Relaxed structures from a DFT study of atomic H adsorbed on Al/Ni-terminated NiAl(110) precovered with 8.5 Cl per nm²

They can include metastable forms and reference structures, such as a clean host or a free molecule. Learned potentials proposed many of the starting structures, and made any amorphous part.

A slab (Al32Cl8HNi32), relaxed in rev-vdW-DF2 with the first 32 atoms held:
73
Lattice="9.9787 0 0 -3.3262 9.408 0 0 0 22.5" pbc="T T F"
Ni 0 0 6
Al 2.495 0 6
Ni 4.989 0 6
Al 7.484 0 6
Al -0.832 2.352 6
Ni 1.663 2.352 6
Al 4.158 2.352 6
Ni 6.652 2.352 6
Ni -1.663 4.704 6
Al 0.832 4.704 6
Ni 3.326 4.704 6
Al 5.821 4.704 6
Al -2.495 7.056 6
Ni 0 7.056 6
Al 2.495 7.056 6
Ni 4.989 7.056 6
Al 0.832 1.176 8.037
Ni 3.326 1.176 8.037
Al 5.821 1.176 8.037
Ni 8.316 1.176 8.037
Ni 0 3.528 8.037
Al 2.495 3.528 8.037
Ni 4.989 3.528 8.037
Al 7.484 3.528 8.037
Al -0.832 5.88 8.037
Ni 1.663 5.88 8.037
Al 4.158 5.88 8.037
Ni 6.653 5.88 8.037
Ni -1.663 8.232 8.037
Al 0.832 8.232 8.037
Ni 3.326 8.232 8.037
Al 5.821 8.232 8.037
Al 7.481 -0.001 9.958
Al 4.147 2.347 10.009
Al 9.148 2.341 10.011
Al 0.835 4.684 10.012
Al 5.819 4.72 9.992
Al -2.481 7.056 10.011
Al 2.509 7.069 10.047
Al -0.835 9.393 10.008
Ni 4.982 0 10.136
Ni 1.659 2.351 10.147
Ni 6.647 2.375 10.086
Ni -1.658 4.718 10.146
Ni 3.33 4.691 10.144
Ni 0.025 7.024 10.148
Ni 4.998 7.075 10.142
Ni 6.655 9.388 10.158
Ni 3.345 1.111 11.907
Ni 8.258 1.123 11.877
Ni 0.049 3.444 11.91
Ni 4.96 3.583 11.871
Ni 6.693 5.835 11.886
Ni 1.599 5.883 11.899
Ni -1.651 8.23 11.913
Ni 3.43 8.325 11.943
Al 5.783 1.233 12.136
Al 0.843 1.146 12.232
Al 7.498 3.509 12.184
Al 4.135 5.903 12.184
Al 0.86 8.225 12.234
Al 2.506 3.507 12.252
Al -0.824 5.847 12.259
Al 5.868 8.218 12.26
H 7.262 0.254 12.807
Cl 2.676 1.85 14.008
Cl 5.868 2.827 13.96
Cl -0.863 3.959 13.991
Cl 2.456 5.232 13.972
Cl 5.673 6.42 13.982
Cl -1.101 7.371 14.03
Cl 9.646 0.428 14.14
Cl 2.019 8.537 14.167

A slab (Al32Cl8HNi32), relaxed in rev-vdW-DF2 with the first 32 atoms held:
73
Lattice="9.9787 0 0 -3.3262 9.408 0 0 0 22.5" pbc="T T F"
Ni 0 0 6
Al 2.495 0 6
Ni 4.989 0 6
Al 7.484 0 6
Al -0.832 2.352 6
Ni 1.663 2.352 6
Al 4.158 2.352 6
Ni 6.652 2.352 6
Ni -1.663 4.704 6
Al 0.832 4.704 6
Ni 3.326 4.704 6
Al 5.821 4.704 6
Al -2.495 7.056 6
Ni 0 7.056 6
Al 2.495 7.056 6
Ni 4.989 7.056 6
Al 0.832 1.176 8.037
Ni 3.326 1.176 8.037
Al 5.821 1.176 8.037
Ni 8.316 1.176 8.037
Ni 0 3.528 8.037
Al 2.495 3.528 8.037
Ni 4.989 3.528 8.037
Al 7.484 3.528 8.037
Al -0.832 5.88 8.037
Ni 1.663 5.88 8.037
Al 4.158 5.88 8.037
Ni 6.653 5.88 8.037
Ni -1.663 8.232 8.037
Al 0.832 8.232 8.037
Ni 3.326 8.232 8.037
Al 5.821 8.232 8.037
Al 2.508 0.002 9.983
Al 7.494 0.007 9.997
Al -0.824 2.349 10.028
Al 0.829 4.689 9.991
Al 5.828 4.699 10.018
Al -2.481 7.057 9.999
Al 2.501 7.052 9.997
Ni 0.023 0.003 10.104
Al 4.165 2.326 10.064
Ni 1.682 2.358 10.131
Ni 3.317 4.695 10.135
Ni -0.01 7.045 10.121
Ni 4.992 7.033 10.103
Ni 1.672 9.402 10.146
Ni 6.673 2.371 10.176
Ni 8.314 4.68 10.174
Ni 8.266 1.184 11.918
Ni 5.077 3.514 11.92
Ni -0.023 3.581 11.921
Ni 1.717 5.819 11.854
Ni 6.623 5.924 11.891
Ni -1.6 8.282 11.916
Ni 3.326 8.256 11.877
Ni 3.255 1.052 11.991
Al 5.81 8.245 12.105
Al 0.796 1.216 12.152
Al 5.831 1.164 12.212
Al 2.553 3.497 12.221
Al -0.809 5.884 12.174
Al 4.171 5.859 12.22
Al 0.883 8.184 12.167
Al 7.502 3.52 12.378
H 2.179 0.151 12.904
Cl -2.355 6.814 13.813
Cl 9.315 0.466 13.914
Cl 0.871 6.587 13.948
Cl 1.046 3.168 13.975
Cl 4.217 4.124 13.969
Cl 4.02 7.428 13.959
Cl 4.739 0.784 14.159
Cl 7.566 3.487 14.56

A slab (Al32Cl8HNi32), relaxed in rev-vdW-DF2 with the first 32 atoms held:
73
Lattice="9.9787 0 0 -3.3262 9.408 0 0 0 22.5" pbc="T T F"
Ni 0 0 6
Al 2.495 0 6
Ni 4.989 0 6
Al 7.484 0 6
Al -0.832 2.352 6
Ni 1.663 2.352 6
Al 4.158 2.352 6
Ni 6.652 2.352 6
Ni -1.663 4.704 6
Al 0.832 4.704 6
Ni 3.326 4.704 6
Al 5.821 4.704 6
Al -2.495 7.056 6
Ni 0 7.056 6
Al 2.495 7.056 6
Ni 4.989 7.056 6
Al 0.832 1.176 8.037
Ni 3.326 1.176 8.037
Al 5.821 1.176 8.037
Ni 8.316 1.176 8.037
Ni 0 3.528 8.037
Al 2.495 3.528 8.037
Ni 4.989 3.528 8.037
Al 7.484 3.528 8.037
Al -0.832 5.88 8.037
Ni 1.663 5.88 8.037
Al 4.158 5.88 8.037
Ni 6.653 5.88 8.037
Ni -1.663 8.232 8.037
Al 0.832 8.232 8.037
Ni 3.326 8.232 8.037
Al 5.821 8.232 8.037
Al 2.499 0.015 10.007
Al 7.487 0 9.96
Al 9.133 2.338 10.049
Al 4.144 2.353 10.011
Al 0.829 4.724 10.012
Al 5.824 4.688 9.992
Al -2.484 7.06 10.009
Al 2.495 7.068 10.011
Ni 0.008 -0.001 10.138
Ni 6.645 2.331 10.144
Ni 1.639 2.384 10.147
Ni -1.666 4.716 10.144
Ni 3.322 4.691 10.145
Ni 4.995 7.033 10.086
Ni 0.004 7.057 10.146
Ni 4.986 0.021 10.159
Ni 8.213 1.081 11.947
Ni 3.315 1.178 11.913
Ni 0.067 3.526 11.899
Ni 4.951 3.574 11.886
Ni 6.683 5.825 11.871
Ni 1.617 5.965 11.909
Ni -1.681 8.297 11.906
Ni 3.381 8.282 11.88
Al 5.859 8.172 12.136
Al 0.807 1.184 12.234
Al 7.509 3.504 12.184
Al 4.147 5.897 12.182
Al 0.818 8.261 12.232
Al 5.773 1.19 12.259
Al 2.49 3.56 12.26
Al -0.841 5.901 12.251
H 4.382 9.147 12.806
Cl 2.765 2.028 14.03
Cl 5.971 2.981 13.983
Cl -0.792 4.178 13.972
Cl 2.528 5.439 13.99
Cl 5.776 6.586 13.961
Cl -1.009 7.562 14.008
Cl 2.007 8.964 14.136
Cl 9.618 0.879 14.163

A slab (Al32Cl8HNi32), relaxed in rev-vdW-DF2 with the first 32 atoms held:
73
Lattice="9.9787 0 0 -3.3262 9.408 0 0 0 22.5" pbc="T T F"
Ni 0 0 6
Al 2.495 0 6
Ni 4.989 0 6
Al 7.484 0 6
Al -0.832 2.352 6
Ni 1.663 2.352 6
Al 4.158 2.352 6
Ni 6.652 2.352 6
Ni -1.663 4.704 6
Al 0.832 4.704 6
Ni 3.326 4.704 6
Al 5.821 4.704 6
Al -2.495 7.056 6
Ni 0 7.056 6
Al 2.495 7.056 6
Ni 4.989 7.056 6
Al 0.832 1.176 8.037
Ni 3.326 1.176 8.037
Al 5.821 1.176 8.037
Ni 8.316 1.176 8.037
Ni 0 3.528 8.037
Al 2.495 3.528 8.037
Ni 4.989 3.528 8.037
Al 7.484 3.528 8.037
Al -0.832 5.88 8.037
Ni 1.663 5.88 8.037
Al 4.158 5.88 8.037
Ni 6.653 5.88 8.037
Ni -1.663 8.232 8.037
Al 0.832 8.232 8.037
Ni 3.326 8.232 8.037
Al 5.821 8.232 8.037
Al 9.146 2.331 10.011
Al 4.152 2.355 9.998
Al 0.855 4.718 9.997
Al 5.83 4.683 10.004
Al -2.484 7.056 9.994
Al 2.513 7.075 9.993
Al -0.826 9.407 10.013
Ni 6.634 2.3 10.142
Ni -1.64 4.682 10.084
Ni 3.32 4.703 10.142
Ni 4.995 7.031 10.136
Ni 0.023 7.073 10.112
Al 4.163 9.376 10.084
Ni 0.026 0.01 10.15
Ni 5.003 0.029 10.15
Ni 1.651 2.342 10.16
Ni 3.395 1.156 11.889
Ni 5.031 3.462 11.893
Ni 0.015 3.55 11.855
Ni 1.739 5.949 11.919
Ni 6.686 5.881 11.865
Ni -1.723 8.244 11.924
Ni 8.272 1.237 11.95
Ni 3.272 8.124 12.031
Al 7.49 3.518 12.119
Al -0.826 5.889 12.102
Al 2.521 3.512 12.204
Al 4.228 5.849 12.193
Al 5.84 8.207 12.151
Al 0.805 8.259 12.155
Al 0.825 1.165 12.281
Al 5.834 1.147 12.399
H 2.186 7.212 12.913
Cl 0.942 4.574 13.797
Cl 2.494 1.642 13.947
Cl 9.247 1.37 14.012
Cl 4.271 4.328 13.958
Cl 7.509 4.955 13.957
Cl -0.612 7.722 13.969
Cl 4.764 7.713 14.092
Cl 5.808 1.065 14.579

A slab (Al32Cl8HNi32), relaxed in rev-vdW-DF2 with the first 32 atoms held:
73
Lattice="9.9787 0 0 -3.3262 9.408 0 0 0 22.5" pbc="T T F"
Ni 0 0 6
Al 2.495 0 6
Ni 4.989 0 6
Al 7.484 0 6
Al -0.832 2.352 6
Ni 1.663 2.352 6
Al 4.158 2.352 6
Ni 6.652 2.352 6
Ni -1.663 4.704 6
Al 0.832 4.704 6
Ni 3.326 4.704 6
Al 5.821 4.704 6
Al -2.495 7.056 6
Ni 0 7.056 6
Al 2.495 7.056 6
Ni 4.989 7.056 6
Al 0.832 1.176 8.037
Ni 3.326 1.176 8.037
Al 5.821 1.176 8.037
Ni 8.316 1.176 8.037
Ni 0 3.528 8.037
Al 2.495 3.528 8.037
Ni 4.989 3.528 8.037
Al 7.484 3.528 8.037
Al -0.832 5.88 8.037
Ni 1.663 5.88 8.037
Al 4.158 5.88 8.037
Ni 6.653 5.88 8.037
Ni -1.663 8.232 8.037
Al 0.832 8.232 8.037
Ni 3.326 8.232 8.037
Al 5.821 8.232 8.037
Al 4.162 2.343 10.005
Al -0.826 2.357 9.97
Al 0.856 4.713 9.986
Al 2.518 7.053 10.02
Al 7.483 7.055 10.043
Al -0.841 9.394 9.975
Al 4.15 9.39 10.007
Ni 1.676 2.332 10.087
Ni 6.63 2.346 10.072
Ni -1.646 4.696 10.118
Al 5.837 4.701 10.052
Ni 0.022 7.079 10.133
Ni 3.374 4.73 10.165
Ni 5.006 7.042 10.223
Ni 1.668 9.401 10.174
Ni 6.608 9.393 10.163
Ni -0.003 3.558 11.829
Ni 3.308 1.132 11.853
Ni 8.315 1.221 11.871
Ni 4.957 3.479 11.928
Ni 1.709 5.827 11.893
Ni 3.422 8.183 11.919
Ni -1.648 8.26 11.902
Ni 6.627 5.918 11.968
Al 0.785 1.21 12.129
Al 2.506 3.494 12.124
Al 7.525 3.489 12.162
Al -0.861 5.882 12.168
Al 0.91 8.184 12.245
Al 5.888 1.141 12.281
Al 4.168 5.842 12.406
Al 5.854 8.26 12.398
H 7.844 1.868 13.205
Cl -0.573 9.264 13.791
Cl 0.626 6.195 13.939
Cl 5.213 2.545 14.003
Cl 1.087 2.817 13.953
Cl 7.461 4.999 13.966
Cl 2.638 8.78 13.971
Cl 6.117 8.599 14.537
Cl 3.964 5.632 14.562
